Relaxed crystal structures

La2ZnO4 (I4/mmm), relaxed in r2SCAN+rVV10:
{"group": "I4/mmm", "cell": {"a": 4.049, "c": 12.372}, "sites": [["Zn", "2a", 0, 0, 0], ["La", "4e", 0, 0, 0.352], ["O", "4c", 0, 0.5, 0], ["O", "4d", 0, 0.5, 0.25]]}

La2MgO4 (Cmce), relaxed in r2SCAN+rVV10:
{"group": "Cmce", "cell": {"a": 5.486, "b": 12.457, "c": 5.566}, "sites": [["Mg", "4a", 0, 0, 0], ["La", "8f", 0, 0.3626, 0.0098], ["O", "8e", 0.25, 0.0127, 0.25], ["O", "8f", 0, 0.1772, 0.9489]]}

CaSb2O4 (C2/m), relaxed in r2SCAN+rVV10:
{"group": "C2/m", "cell": {"a": 18.974, "b": 4.083, "c": 5.958, "beta": 96.84}, "sites": [["Ca", "4i", 0.2413, 0, 0.2537], ["Sb", "4i", 0.0986, 0, 0.841], ["Sb", "4i", 0.4127, 0, 0.708], ["O", "4i", 0.1007, 0, 0.1865], ["O", "4i", 0.2, 0, 0.8623], ["O", "4i", 0.3138, 0, 0.5929], ["O", "4i", 0.4045, 0, 0.0474]]}

CdSb2O4 (C2/m), relaxed in r2SCAN+rVV10:
{"group": "C2/m", "cell": {"a": 19.068, "b": 4.075, "c": 5.83, "beta": 100.36}, "sites": [["Cd", "4i", 0.2464, 0, 0.2493], ["Sb", "4i", 0.0933, 0, 0.8341], ["Sb", "4i", 0.4096, 0, 0.7045], ["O", "4i", 0.0949, 0, 0.1844], ["O", "4i", 0.1959, 0, 0.8716], ["O", "4i", 0.3072, 0, 0.6102], ["O", "4i", 0.4103, 0, 0.0536]]}

ZnSb2O4 (I222), relaxed in r2SCAN+rVV10:
{"group": "I222", "cell": {"a": 4.206, "b": 5.46, "c": 18.495}, "sites": [["Zn", "4i", 0, 0, 0.2492], ["Sb", "8k", 0.2493, 0.2385, 0.0916], ["O", "8k", 0.2444, 0.2566, 0.1962], ["O", "8k", 0.2485, 0.1277, 0.9113]]}

PbSb2O4 (C2/m), relaxed in r2SCAN+rVV10:
{"group": "C2/m", "cell": {"a": 20.001, "b": 4.164, "c": 5.839, "beta": 91.1}, "sites": [["Pb", "4i", 0.2297, 0, 0.2649], ["Sb", "4i", 0.1063, 0, 0.8111], ["Sb", "4i", 0.4261, 0, 0.7475], ["O", "4i", 0.0852, 0, 0.1486], ["O", "4i", 0.2024, 0, 0.8727], ["O", "4i", 0.3369, 0, 0.6186], ["O", "4i", 0.3996, 0, 0.0821]]}
